Relaxed structures from a DFT study of Na on Al's site in ScAl7N8 (Cm)

They can include metastable forms and reference structures, such as a clean host or a free molecule. Learned potentials proposed many of the starting structures, and made any amorphous part.

A periodic cell (Al55N64NaSc8, charge +4), relaxed in r2SCAN:
128
Lattice="-10.0372 -6.3218 -0.0035 10.0372 -6.3218 0.0035 0.0141 -6.3218 10.9645" pbc="T T T"
N 2.062 -9.528 0.026
Sc -5.093 -9.362 0.044
N 2.131 -6.323 0.003
Sc -5.099 -3.329 0.017
N -3.011 -3.184 0.001
N 2.047 -3.121 0.038
N -2.998 -9.48 0.06
Na -3.147 -7.072 0.174
N -5.136 -6.285 0.78
Al -2.651 -11.171 0.884
Al 2.591 -7.904 0.946
Al 7.515 -7.896 0.935
N 4.487 -4.81 0.949
Al 2.595 -4.747 0.947
Al 2.379 -11.147 0.975
N -0.745 -10.813 0.994
N -0.453 -7.972 0.958
N 4.476 -7.892 0.95
Al -7.662 -7.803 0.959
N -5.719 -7.463 1.022
N -0.513 -4.64 0.986
N -0.621 -1.68 0.975
N -5.756 -5.147 1.072
Al -2.254 -4.281 1.217
Al -1.881 -8.932 1.54
Al -0.049 -11.038 2.747
N -3.061 -7.944 2.732
Al 5.042 -7.899 2.735
Al 5.022 -4.769 2.74
N -3.106 -11.067 2.751
N 1.858 -11.047 2.78
N -8.145 -7.898 2.772
Al -4.942 -7.864 2.849
N 1.996 -7.917 2.763
N 6.95 -7.908 2.757
Al 10.019 -7.908 2.758
Al 0.142 -7.833 2.757
N -3.082 -4.772 2.767
Al 0.102 -4.719 2.782
N 1.984 -4.722 2.752
Al 5.071 -11.107 2.878
N -0.779 -9.398 3.397
N 4.413 -6.333 3.53
N -0.654 -3.173 3.528
N -5.542 -9.463 3.622
N 4.487 -9.51 3.639
N -5.658 -6.332 3.599
Al -2.476 -12.653 3.668
N -0.57 -12.624 3.66
Al 2.466 -12.642 3.683
Al -7.467 -9.463 3.653
Al 2.574 -9.493 3.665
Al 7.514 -9.462 3.711
Al -2.39 -6.366 3.658
N -0.487 -6.304 3.656
Al 2.542 -6.316 3.658
Al -2.659 -9.513 3.782
Sc -0.032 -9.474 5.399
Sc 0.004 -15.798 5.478
N -2.973 -12.647 5.5
Al 0.01 -12.633 5.518
N 1.952 -12.639 5.518
Sc 5.02 -12.645 5.548
N -7.969 -9.473 5.469
Al -5.051 -9.467 5.533
N -3.097 -9.459 5.547
N 2.033 -9.488 5.467
Al 5.027 -9.505 5.525
N 6.977 -9.517 5.503
N -2.94 -6.332 5.465
Al 0.059 -6.323 5.52
N 2.003 -6.326 5.494
Sc 4.972 -6.333 5.501
Al -2.496 -14.269 6.371
Al 2.539 -14.23 6.435
Al 7.584 -11.093 6.435
Al -7.488 -11.049 6.424
N -5.613 -10.955 6.449
Al -2.497 -11.03 6.369
Al 2.536 -11.044 6.433
Al -2.457 -7.877 6.442
Al 2.543 -7.926 6.431
N -0.572 -7.837 6.447
N -0.616 -14.124 6.479
N -0.61 -11.122 6.461
N 4.416 -10.971 6.493
N -5.625 -7.991 6.493
N 4.427 -8.032 6.458
N -0.574 -4.832 6.456
N -3.078 -14.267 8.233
Al -5.02 -14.217 8.227
Al 0.062 -14.238 8.217
N -8.106 -11.069 8.224
Al -5.015 -11.086 8.217
N -3.083 -11.022 8.193
Al 0.066 -11.029 8.212
Al 5.057 -11.036 8.248
N 6.964 -11.047 8.243
Al -4.978 -7.937 8.241
N -3.075 -7.934 8.233
Al 0.042 -7.889 8.22
N 1.934 -7.901 8.237
Al 0.04 -4.77 8.214
N 1.948 -14.219 8.256
N 1.951 -11.069 8.255
Al -2.337 -12.632 8.534
N -5.58 -12.647 9.019
N -0.607 -12.635 9.025
N -0.64 -6.329 9.009
N -0.51 -15.808 9.14
Al 2.546 -15.827 9.092
N 4.513 -12.651 9.126
Al 7.516 -12.659 9.075
Al -7.443 -12.643 9.121
Al 2.615 -12.644 9.119
N -5.607 -9.501 9.056
Al -2.432 -9.485 9.132
Al 2.54 -9.466 9.113
N 4.432 -9.478 9.08
Al -2.429 -15.829 9.173
N -0.519 -9.482 9.158
Al 0.153 -15.789 10.906
N 6.988 -12.705 10.932
N -8.119 -12.627 10.93
Sc 0.099 -12.623 10.936
Al 5.018 -12.681 10.953
Sc 9.891 -12.585 10.959
Al 0.104 -9.441 10.958

A periodic cell (Al27N32NaSc4, charge +4), relaxed in r2SCAN:
64
Lattice="-5.0116 6.3218 5.4805 5.0116 6.3218 -5.4805 -5.0257 6.3218 -5.484" pbc="T T T"
Al -0.026 11.052 -8.096
N -0.614 9.445 -7.37
Al -2.487 9.339 -7.262
Al 2.522 9.419 -7.305
N -0.556 12.638 -7.253
Al -2.433 12.638 -7.175
N 1.971 9.381 -5.477
N -3.113 15.866 -5.5
N -3.001 9.272 -5.434
Al -5.007 9.354 -5.439
Sc -0.081 9.363 -5.418
N -2.989 12.617 -5.351
Sc -5.113 12.643 -5.272
Al -2.523 14.329 -4.667
N 1.543 6.297 -4.562
N -5.652 10.816 -4.582
Al -2.541 10.897 -4.646
N -5.727 14.446 -4.598
Al -2.476 7.688 -4.484
N -0.658 11.129 -4.519
N -5.567 17.36 -4.471
N 0.238 6.239 -4.435
N -0.433 7.449 -4.39
N -5.681 7.913 -4.439
Al 2.516 8.031 -4.305
Al -2.221 12.605 -2.853
N -3.114 14.246 -2.852
Al -5.09 14.284 -2.883
Al -5.053 11.004 -2.833
N -3.13 11.006 -2.821
Al 0.051 11.028 -2.784
N -3.102 4.708 -2.671
Al -4.988 7.881 -2.671
N -3.071 7.865 -2.7
N 1.976 4.664 -2.514
Al 0.044 7.869 -2.502
N 1.925 7.904 -2.524
Al 0.141 4.744 -2.315
N -5.67 12.637 -2.288
N -0.61 12.648 -2.064
N -5.62 9.481 -1.866
N -0.607 9.501 -1.865
Al -7.459 12.603 -1.931
N -0.564 3.113 -1.824
Al -2.527 6.297 -1.775
N -0.625 6.291 -1.794
Al -7.519 9.537 -1.813
Al -2.525 9.501 -1.831
Na -3.917 12.919 -1.082
Al -0.075 9.524 -0.054
Sc -0.067 12.696 -0.109
Al -5.005 6.338 0.038
N -3.069 6.304 0.044
N -3.076 9.586 0.025
N -7.997 12.561 -0.042
Sc -5.138 9.739 0.056
Al -2.506 4.682 0.91
N -5.634 7.929 0.913
Al -2.56 7.932 0.916
Al -8.107 11.067 0.98
Al -2.445 10.922 1.174
N -3.102 4.69 2.71
Al -4.959 7.932 2.677
N -3.109 7.884 2.729

A periodic cell (Al55N64NaSc8, charge +4), relaxed in r2SCAN:
128
Lattice="-10.0372 -6.3218 -0.0035 10.0372 -6.3218 0.0035 0.0141 -6.3218 10.9645" pbc="T T T"
N 2.09 -9.557 0.036
Al 0.079 -9.477 0.043
Sc -5.181 -9.221 0.027
Sc 0.065 -6.332 0.009
N -3.49 -6.275 0.792
Al 2.546 -11.217 0.939
Al -2.519 -10.99 0.918
Al -8.222 -7.927 0.922
Al 2.623 -7.914 0.933
Al 7.593 -7.898 0.916
N 4.515 -7.836 0.926
N -4.766 -6.329 0.908
Al 2.597 -4.768 0.925
N 4.497 -4.721 0.894
N -0.625 -10.909 0.997
N -0.605 -7.974 0.993
N -5.449 -5.128 1.035
N -0.633 -4.688 0.996
N -0.396 -1.675 0.971
Al -2.451 -8.01 1.093
Al -2.47 -4.589 1.101
N -3.081 -11.055 2.739
N 1.956 -11.09 2.732
Al 0.035 -11.045 2.739
N 1.957 -7.927 2.719
Al 5.08 -7.879 2.705
N 7.008 -7.894 2.73
N 1.949 -4.728 2.717
Al 5.058 -4.74 2.692
Al -0.023 -14.229 2.829
N -8.132 -7.912 2.769
Al 0.061 -7.919 2.767
Al 0.051 -4.73 2.763
Al 5.087 -11.079 2.89
N -3.051 -7.909 2.852
N -3.071 -4.74 2.861
Al -4.876 -7.855 3.047
N 4.406 -6.308 3.462
Al -2.46 -12.625 3.638
Al -7.496 -9.488 3.633
N -5.576 -9.46 3.589
Al -2.462 -9.511 3.65
N -0.591 -9.488 3.57
Al 2.553 -9.494 3.627
N 4.477 -9.48 3.606
N -5.653 -6.325 3.6
Al 2.517 -6.328 3.602
N -0.617 -3.168 3.577
Al 2.484 -12.657 3.666
N -0.544 -12.625 3.688
Al 7.548 -9.47 3.661
Al -2.377 -6.306 3.729
N -0.491 -6.323 3.664
N 6.961 -9.563 5.44
N -3.074 -9.405 5.43
Sc 4.928 -6.328 5.436
Sc -0.015 -15.75 5.53
N 1.95 -12.654 5.514
N -3.001 -12.647 5.47
Al 0.015 -12.644 5.524
N -7.99 -9.467 5.459
Al -5.019 -9.452 5.481
Sc -0.014 -9.549 5.521
N 2.045 -9.521 5.452
Al 5.014 -9.519 5.466
N -2.936 -6.318 5.509
Al 0.073 -6.324 5.505
N 2.024 -6.328 5.467
Sc 5.041 -12.623 5.568
Al -2.607 -14.34 6.276
Al -2.607 -10.957 6.278
Al 2.569 -14.246 6.426
Al 2.567 -11.057 6.42
Al 7.594 -11.085 6.441
Al -7.494 -11.045 6.404
N -5.61 -10.932 6.377
N 4.423 -8.049 6.38
Al -2.441 -7.876 6.422
Al 2.539 -7.941 6.393
N -0.559 -7.833 6.435
N -0.558 -4.814 6.445
N 4.432 -10.959 6.494
N -5.6 -7.991 6.467
N -0.713 -14.057 6.578
N -0.717 -11.243 6.57
Al -1.87 -12.658 7.854
N -3.048 -14.219 8.1
Al -5.006 -11.08 8.131
N -3.047 -11.083 8.106
Al 5.028 -7.912 8.123
N 2.003 -14.248 8.245
Al -9.987 -11.079 8.207
N -8.095 -11.08 8.216
N 1.995 -11.079 8.233
N 6.976 -11.016 8.24
Al -4.958 -7.939 8.229
N -3.058 -7.934 8.219
Al 0.044 -7.887 8.204
N 1.933 -7.922 8.203
Al 0.138 -14.278 8.292
Al 0.132 -11.041 8.269
Al 5.075 -11.025 8.255
N -5.592 -12.666 8.887
N -0.494 -12.654 9.039
N -5.574 -9.52 9.024
N -0.635 -6.324 8.959
Al 2.573 -15.856 9.111
Al -2.445 -15.746 9.114
Al -7.42 -12.674 9.082
Al 2.637 -12.66 9.13
N 4.547 -12.645 9.124
Al 7.527 -12.639 9.074
Al -2.435 -9.53 9.072
N -0.519 -9.492 9.126
Al 2.53 -9.473 9.089
N 4.434 -9.454 9.072
N -0.508 -15.817 9.183
Na -3.518 -12.663 9.699
N -8.022 -12.698 10.923
Sc 9.921 -12.547 10.89
Al -0.023 -9.561 10.935
N -2.923 -9.491 10.948
N -3.074 -15.69 10.957
N 2.141 -12.667 10.961
Al 5.102 -12.617 10.952
N 7.09 -12.623 10.962
Sc -5.018 -9.583 10.955
N 1.996 -9.522 10.954

A periodic cell (Al27N32NaSc4, charge +4), relaxed in HSE06:
64
Lattice="-5.0116 6.3218 5.4805 5.0116 6.3218 -5.4805 -5.0257 6.3218 -5.484" pbc="T T T"
Al 0.12 11.139 -8.206
N -0.766 9.572 -7.52
Al -2.435 12.61 -7.333
N -0.534 12.669 -7.326
Al -2.674 9.461 -7.164
Sc -0.074 9.435 -5.56
Sc 4.946 6.347 -5.491
N -3.093 6.351 -5.491
N 2.012 9.53 -5.516
Al -0.036 12.636 -5.477
Sc -5.044 12.719 -5.457
N -2.968 12.657 -5.481
Al -4.913 15.814 -5.545
N -3.007 15.845 -5.481
N -0.172 6.398 -5.397
N -3.089 9.467 -5.382
Al -5.015 9.565 -5.447
N -0.647 7.596 -4.692
Al -2.502 11.054 -4.564
Al -2.46 14.268 -4.622
Al -2.561 7.844 -4.527
N -5.601 8.041 -4.494
N -0.616 11.099 -4.526
N -5.727 14.417 -4.451
N -5.504 17.29 -4.517
N -5.633 11.052 -4.445
Al 2.693 8.383 -4.302
Al 0.048 4.834 -2.776
Al 0.012 7.844 -2.802
Al 0.04 11.056 -2.772
N -3.132 14.294 -2.777
N -3.023 4.747 -2.748
N 1.951 4.69 -2.736
Al -4.954 7.939 -2.698
N -3.058 7.929 -2.711
N 1.919 7.891 -2.738
Al -5.023 11.072 -2.655
N -3.112 11.063 -2.695
Al -5.043 14.273 -2.684
Al -2.382 12.691 -2.371
N -0.635 12.658 -1.966
Al -2.413 3.197 -1.855
N -0.506 3.215 -1.865
Al -2.486 6.331 -1.858
N -0.596 6.339 -1.925
N -5.639 9.488 -1.907
N -0.509 9.456 -1.887
Al -7.522 9.525 -1.81
Al -2.421 9.475 -1.783
Al -7.526 12.663 -1.778
N -5.601 12.701 -1.535
N -3.097 6.274 -0.042
Sc -5.027 9.567 0.019
N -2.947 9.454 0.063
Na -3.155 11.895 0.413
N -5.614 11.466 0.779
Al -2.499 4.799 0.932
Al -2.602 7.77 0.88
Al -7.543 11.159 0.9
N -5.598 7.848 0.971
Al -1.884 10.006 1.562
Al -4.974 7.929 2.726
N -3.076 7.912 2.746
N -3.069 4.772 2.75

A periodic cell (Al27N32NaSc4, charge +2, net moment 2 μB), relaxed in HSE06:
64
Lattice="-5.0116 6.3218 5.4805 5.0116 6.3218 -5.4805 -5.0257 6.3218 -5.484" pbc="T T T"
Al 0.033 11.044 -8.098
Al -2.495 9.463 -7.338
N -0.601 9.463 -7.319
Al -2.428 12.644 -7.269
N -0.543 12.645 -7.281
N 1.968 9.382 -5.475
Al -4.983 9.501 -5.525
N -3.006 9.47 -5.485
N -2.956 12.649 -5.458
Al -4.973 15.802 -5.516
N -2.998 15.833 -5.481
Sc -0.125 9.257 -5.387
Sc -5.04 12.646 -5.229
N -5.673 10.858 -4.559
N -0.557 11.05 -4.599
Al -2.449 11.066 -4.56
Al -2.447 14.23 -4.559
N -5.669 14.436 -4.562
Al -3.098 7.851 -4.536
Al 2.709 7.923 -4.52
N -5.356 8.015 -4.45
N -5.384 17.275 -4.45
N -0.64 5.627 -4.244
N -0.631 6.879 -4.222
Al -5.034 11.016 -2.821
Al 0.064 11.042 -2.827
N -3.091 11.057 -2.762
N -3.091 14.237 -2.763
Al -5.034 14.279 -2.822
N -3.071 4.751 -2.664
N 1.97 4.765 -2.729
N -3.071 7.9 -2.663
N 1.972 7.884 -2.733
Al -4.981 7.929 -2.602
Al 0.094 4.833 -2.506
Al 0.099 7.8 -2.498
N -5.682 12.648 -2.277
N -0.542 12.643 -2.155
Al -2.376 12.648 -1.976
N -0.546 3.174 -1.882
Al -7.507 9.511 -1.856
N -0.54 9.465 -1.887
Al -7.499 12.65 -1.925
Al -2.486 3.137 -1.825
Al -2.487 6.325 -1.756
N -5.615 9.511 -1.839
Al -2.483 9.512 -1.826
N -0.585 6.319 -1.673
Na -4.514 12.639 -0.509
Sc -0.237 12.637 -0.135
N -8.116 12.653 -0.097
Al -4.981 6.326 0.028
N -3.045 9.588 0.002
N -2.426 12.65 -0.027
N -3.055 6.326 0.056
Sc -5.135 9.72 0.099
Al -2.519 4.682 0.918
N -5.568 7.921 0.885
Al -2.517 7.971 0.916
Al -8.017 11.138 0.946
Al -2.312 11.048 0.961
N -3.088 4.705 2.719
Al -4.948 7.924 2.656
N -3.087 7.947 2.718

A periodic cell (Al27N32NaSc4, charge -1, net moment 1 μB), relaxed in HSE06:
64
Lattice="-5.0116 6.3218 5.4805 5.0116 6.3218 -5.4805 -5.0257 6.3218 -5.484" pbc="T T T"
Al 0.015 11.038 -8.18
N -0.636 9.462 -7.407
Al -2.519 9.477 -7.334
Al -2.456 12.645 -7.299
N -0.547 12.644 -7.297
N 2.402 6.323 -5.482
Sc -0.02 9.431 -5.478
N 2.047 9.449 -5.486
Al -4.97 9.462 -5.467
N -3.036 9.482 -5.481
N -2.961 12.645 -5.472
Al -4.971 15.827 -5.469
N -3.038 15.808 -5.481
Sc -5.031 12.645 -5.426
N -5.616 10.926 -4.561
Al -2.459 11.065 -4.552
Al -2.459 14.225 -4.553
N -5.616 14.363 -4.561
Al -2.561 7.866 -4.518
Al 2.618 7.914 -4.528
N -5.534 8.014 -4.46
N -0.577 11.135 -4.541
N -5.533 17.274 -4.461
N -0.718 7.937 -4.329
Al -5.013 11.05 -2.797
Al 0.036 11.07 -2.775
Al -5.013 14.239 -2.798
N -3.11 4.734 -2.675
Al 0.027 4.754 -2.662
N 1.939 4.761 -2.723
Al -4.997 7.93 -2.698
N -3.111 7.911 -2.676
Al 0.026 7.891 -2.661
N 1.938 7.884 -2.723
N -3.081 11.05 -2.748
N -3.081 14.24 -2.748
N -5.64 12.645 -2.155
N -0.577 12.645 -2.033
N -0.612 6.322 -1.868
Al -7.532 9.49 -1.853
N -5.65 9.505 -1.926
Al -7.468 12.644 -1.873
Al -2.456 12.645 -1.874
N -0.527 3.13 -1.805
Al -2.442 3.15 -1.829
Al -2.506 6.323 -1.823
Al -2.445 9.495 -1.829
N -0.529 9.516 -1.806
Na -4.889 12.645 -0.08
Al -4.978 6.323 0.019
N -3.025 6.322 0.028
Sc -5.033 9.535 0.003
N -2.964 9.519 -0.004
N -8.03 12.644 -0.031
Sc -0.146 12.644 -0.037
Al -2.466 4.703 0.932
N -5.589 7.831 0.941
Al -2.467 7.942 0.931
Al -7.571 11.101 0.963
Al -2.393 11.054 0.952
N -5.728 11.031 1.15
N -3.09 4.727 2.727
Al -4.975 7.898 2.706
N -3.09 7.918 2.727

A periodic cell (Al27N32NaSc4, charge -2), relaxed in HSE06:
64
Lattice="-5.0116 6.3218 5.4805 5.0116 6.3218 -5.4805 -5.0257 6.3218 -5.484" pbc="T T T"
Al 0.018 11.033 -8.183
N -0.65 9.464 -7.418
Al -2.526 9.475 -7.327
Al -2.464 12.641 -7.306
N -0.55 12.642 -7.296
Al -2.524 15.809 -7.327
N 2.381 6.319 -5.474
Sc -0.021 9.449 -5.469
Al -4.979 9.463 -5.457
N -3.058 9.495 -5.482
N 2.063 9.458 -5.473
Sc -5.04 12.642 -5.452
N -2.972 12.643 -5.479
Al -4.98 15.82 -5.457
N -3.059 15.789 -5.484
Al -2.5 7.893 -4.522
Al 2.603 7.909 -4.529
N -5.547 8.014 -4.453
N -5.613 10.936 -4.549
Al -2.465 11.067 -4.548
N -0.588 11.157 -4.524
Al -2.466 14.219 -4.548
N -5.614 14.347 -4.549
N -5.548 17.27 -4.455
N -0.699 8.029 -4.347
Al -5.016 11.051 -2.781
Al 0.027 11.07 -2.764
Al -5.017 14.234 -2.78
N -3.105 4.728 -2.675
Al 0.007 4.729 -2.706
N 1.934 4.754 -2.719
Al -4.992 7.929 -2.702
N -3.104 7.913 -2.675
Al 0.009 7.911 -2.706
N 1.936 7.886 -2.72
N -3.08 11.045 -2.738
N -3.081 14.239 -2.738
N -5.64 12.642 -2.135
N -0.582 12.642 -2.005
N -0.615 6.32 -1.899
N -5.66 9.499 -1.938
Al -7.466 12.642 -1.854
Al -2.466 12.642 -1.855
Al -2.437 3.15 -1.818
N -0.528 3.117 -1.783
Al -2.504 6.32 -1.829
Al -2.436 9.491 -1.817
N -0.526 9.523 -1.785
Al -4.987 6.32 0.023
N -3.031 6.32 0.027
Sc -5.033 9.514 0.013
N -2.949 9.503 0.007
N -8.013 12.642 -0.009
Na -4.95 12.642 -0.007
Sc -0.124 12.642 -0.012
Al -2.462 4.708 0.939
Al -2.462 7.932 0.94
N -5.6 7.805 0.956
Al -7.512 11.069 0.959
Al -2.41 11.052 0.953
N -5.712 10.934 1.134
N -3.095 4.73 2.734
Al -4.986 7.893 2.716
N -3.097 7.911 2.734

A periodic cell (Al27N32NaSc4, charge -1, net moment 1 μB), relaxed in HSE06:
64
Lattice="-5.0116 6.3218 5.4805 5.0116 6.3218 -5.4805 -5.0257 6.3218 -5.484" pbc="T T T"
Al 0.021 11.042 -8.177
N -0.65 9.469 -7.402
Al -2.532 9.486 -7.318
Al -2.461 12.642 -7.306
N -0.548 12.642 -7.289
Al -2.532 15.798 -7.318
N 2.375 6.32 -5.475
Sc 4.878 6.32 -5.468
Al -4.982 9.47 -5.454
N -3.064 9.502 -5.474
Sc -0.011 9.467 -5.456
N 2.072 9.466 -5.469
N -2.969 12.642 -5.476
Al -4.982 15.814 -5.454
N -3.064 15.782 -5.474
Al -2.498 7.901 -4.517
Al 2.6 7.914 -4.524
N -5.617 10.966 -4.523
Al -2.461 11.07 -4.546
N -0.59 11.161 -4.509
Al -2.461 14.214 -4.546
N -5.617 14.318 -4.523
N -5.55 8.025 -4.447
N -0.692 8.018 -4.371
N -5.55 17.259 -4.447
Al -4.975 10.967 -2.794
Al 0.022 11.061 -2.755
Al -4.975 14.317 -2.794
N -3.103 4.726 -2.676
Al 0.011 4.737 -2.721
N 1.936 4.756 -2.72
Al -4.991 7.92 -2.696
N -3.103 7.914 -2.676
Al 0.011 7.903 -2.721
N 1.936 7.884 -2.719
N -3.077 11.05 -2.721
N -3.077 14.233 -2.721
N -5.692 12.642 -2.207
N -0.555 12.642 -1.987
N -0.619 6.32 -1.912
N -5.662 9.492 -1.921
N -0.523 3.13 -1.782
Al -2.428 3.161 -1.809
Al -2.507 6.32 -1.83
Al -2.428 9.479 -1.809
N -0.522 9.51 -1.782
Al -7.594 12.642 -1.839
Al -2.43 12.642 -1.848
Al -4.988 6.32 0.032
N -3.032 6.32 0.03
Sc -0.002 6.32 0.003
Sc -5.022 9.495 0.024
N -2.94 9.496 0.012
N -8.01 12.642 -0.002
Na -4.947 12.642 -0.033
Al -2.472 4.713 0.939
Al -2.472 7.926 0.939
N -5.602 7.801 0.971
Al -2.411 11.048 0.956
Al -7.51 11.061 0.963
N -5.703 10.944 1.11
N -3.094 4.729 2.739
Al -4.989 7.901 2.725
N -3.094 7.911 2.739

A periodic cell (Al27N32NaSc4, net moment 2 μB), relaxed in HSE06:
64
Lattice="-5.0116 6.3218 5.4805 5.0116 6.3218 -5.4805 -5.0257 6.3218 -5.484" pbc="T T T"
Al 0.029 11.047 -8.186
N -0.634 9.467 -7.395
Al -2.528 9.484 -7.325
Al -2.454 12.633 -7.303
N -0.547 12.636 -7.291
Al -2.522 15.806 -7.317
N 2.398 6.331 -5.478
Al -4.98 9.476 -5.466
N -3.045 9.494 -5.467
Sc 0.002 9.465 -5.487
N 2.054 9.457 -5.471
Sc -5.028 12.633 -5.462
N -2.967 12.639 -5.477
Al -4.975 15.814 -5.461
N -3.055 15.789 -5.477
Al -2.46 14.214 -4.553
Al -2.631 7.882 -4.509
Al 2.631 7.92 -4.521
N -5.624 10.953 -4.528
Al -2.464 11.075 -4.547
N -0.583 11.126 -4.527
N -5.621 14.324 -4.537
N -5.548 17.252 -4.454
N -5.521 8.028 -4.447
N -0.755 7.966 -4.315
Al -4.98 10.968 -2.8
Al 0.032 11.062 -2.765
Al -4.97 14.316 -2.814
N -3.096 4.726 -2.682
Al 0.018 4.742 -2.721
N 1.941 4.754 -2.719
Al -4.999 7.92 -2.678
N -3.113 7.914 -2.667
N 1.941 7.884 -2.726
N -3.079 11.053 -2.727
N -3.076 14.234 -2.728
Al 0.043 7.884 -2.636
N -5.689 12.647 -2.212
N -0.553 12.635 -2.007
N -0.619 6.316 -1.9
N -5.657 9.497 -1.915
Al -7.593 12.644 -1.854
Al -2.426 12.644 -1.863
N -0.522 3.133 -1.792
Al -2.429 3.158 -1.818
Al -2.512 6.316 -1.822
Al -2.449 9.485 -1.805
N -0.533 9.5 -1.812
Na -4.889 12.66 -0.087
Al -4.986 6.321 0.028
N -3.035 6.317 0.03
Sc -5.03 9.515 0.031
N -2.95 9.504 0.01
N -8.019 12.645 -0.015
Sc -0.161 12.635 -0.002
Al -2.478 4.715 0.939
Al -2.48 7.929 0.933
N -5.6 7.806 0.966
Al -2.409 11.047 0.957
Al -7.513 11.075 0.959
N -5.694 11.019 1.096
N -3.093 4.726 2.737
Al -4.984 7.901 2.719
N -3.09 7.916 2.736

A periodic cell (Al27N32NaSc4, charge +1, net moment 1 μB), relaxed in HSE06:
64
Lattice="-5.0116 6.3218 5.4805 5.0116 6.3218 -5.4805 -5.0257 6.3218 -5.484" pbc="T T T"
Al 0.042 11.047 -8.15
Al -2.496 9.469 -7.342
N -0.598 9.47 -7.336
Al -2.428 12.645 -7.283
N -0.532 12.645 -7.293
N -2.955 9.431 -5.463
N 1.953 9.399 -5.486
Al -4.946 9.451 -5.493
N -2.937 12.645 -5.462
Al -4.946 15.838 -5.494
N -2.955 15.859 -5.463
Sc -0.122 9.281 -5.401
Sc -5.02 12.645 -5.235
N -5.645 10.851 -4.565
Al -2.439 11.06 -4.553
N -0.552 11.062 -4.585
Al -2.439 14.229 -4.553
N -5.645 14.439 -4.565
Al -2.714 7.764 -4.545
Al 2.657 7.914 -4.528
N -5.489 8.018 -4.452
N -5.488 17.271 -4.452
N -0.817 5.611 -4.193
N -0.817 7.035 -4.193
Al -5.024 11.01 -2.82
N -3.087 11.049 -2.763
Al 0.06 11.051 -2.808
N -3.087 14.24 -2.763
Al -5.024 14.279 -2.821
N -3.067 4.751 -2.681
N 1.947 4.765 -2.725
Al -4.969 7.921 -2.67
N -3.067 7.895 -2.681
N 1.947 7.88 -2.725
Al 0.058 4.86 -2.546
Al 0.058 7.785 -2.545
N -5.676 12.644 -2.279
N -0.557 12.645 -2.119
N -0.533 3.175 -1.874
Al -7.508 9.498 -1.861
N -5.61 9.497 -1.855
N -0.533 9.471 -1.874
Al -7.503 12.645 -1.94
Al -2.403 12.645 -1.945
Al -2.475 3.142 -1.826
Al -2.485 6.323 -1.754
Al -2.475 9.503 -1.826
N -0.589 6.323 -1.65
Na -4.631 12.645 -0.416
N -8.151 12.645 -0.134
Sc -0.224 12.645 -0.082
Al -4.978 6.323 0.018
N -3.058 9.568 -0.005
N -2.509 12.644 -0.034
N -3.051 6.323 0.056
Sc -5.134 9.686 0.08
Al -2.499 4.674 0.912
N -5.564 7.905 0.896
Al -2.499 7.971 0.912
Al -7.726 11.203 0.936
Al -2.355 11.053 0.953
N -3.084 4.7 2.71
Al -4.952 7.917 2.673
N -3.084 7.946 2.71

A periodic cell (Al27N32NaSc4, charge +3, net moment 1 μB), relaxed in HSE06:
64
Lattice="-5.0116 6.3218 5.4805 5.0116 6.3218 -5.4805 -5.0257 6.3218 -5.484" pbc="T T T"
Al 0.028 11.044 -8.078
N -0.602 9.45 -7.3
Al -2.499 9.466 -7.322
Al -2.422 12.644 -7.274
N -0.541 12.645 -7.273
N 1.982 9.391 -5.466
Al -4.989 9.518 -5.519
N -3.018 9.478 -5.475
N -2.945 12.645 -5.462
Al -4.987 15.773 -5.518
N -3.017 15.813 -5.474
Sc -0.108 9.253 -5.359
Sc -5.016 12.645 -5.308
N -0.557 11.049 -4.581
Al -2.444 11.068 -4.558
Al -2.444 14.222 -4.558
Al -3.089 7.859 -4.529
Al 2.7 7.92 -4.514
N -5.674 10.904 -4.544
N -5.674 14.386 -4.544
N -5.368 8.04 -4.442
N -5.371 17.249 -4.442
N -0.58 5.681 -4.3
N -0.579 6.946 -4.297
Al -4.994 10.94 -2.843
Al 0.061 11.034 -2.814
Al -4.994 14.35 -2.842
N -3.078 4.742 -2.663
N 1.977 4.76 -2.728
N -3.078 7.904 -2.663
N 1.977 7.886 -2.729
N -3.09 11.062 -2.744
N -3.09 14.228 -2.744
Al -4.984 7.924 -2.595
Al 0.104 4.838 -2.529
Al 0.104 7.806 -2.528
N -5.738 12.645 -2.323
N -0.511 12.644 -2.129
Al -2.341 12.645 -1.969
N -0.543 3.189 -1.883
N -0.543 9.456 -1.883
Al -7.634 12.645 -1.9
Al -2.479 3.147 -1.815
Al -2.497 6.323 -1.771
Al -7.511 9.502 -1.841
N -5.614 9.518 -1.819
Al -2.478 9.499 -1.815
N -0.596 6.322 -1.723
Na -4.499 12.642 -0.605
N -8.122 12.646 -0.077
Sc -0.248 12.644 -0.098
Al -4.985 6.323 0.035
N -3.06 6.323 0.047
N -3.03 9.577 0.014
N -2.428 12.645 -0.028
Sc -5.119 9.715 0.122
Al -2.532 4.692 0.916
N -5.568 7.919 0.9
Al -2.532 7.954 0.916
Al -2.312 11.048 0.967
Al -8.09 11.111 0.951
N -3.086 4.701 2.725
Al -4.951 7.933 2.667
N -3.086 7.945 2.725
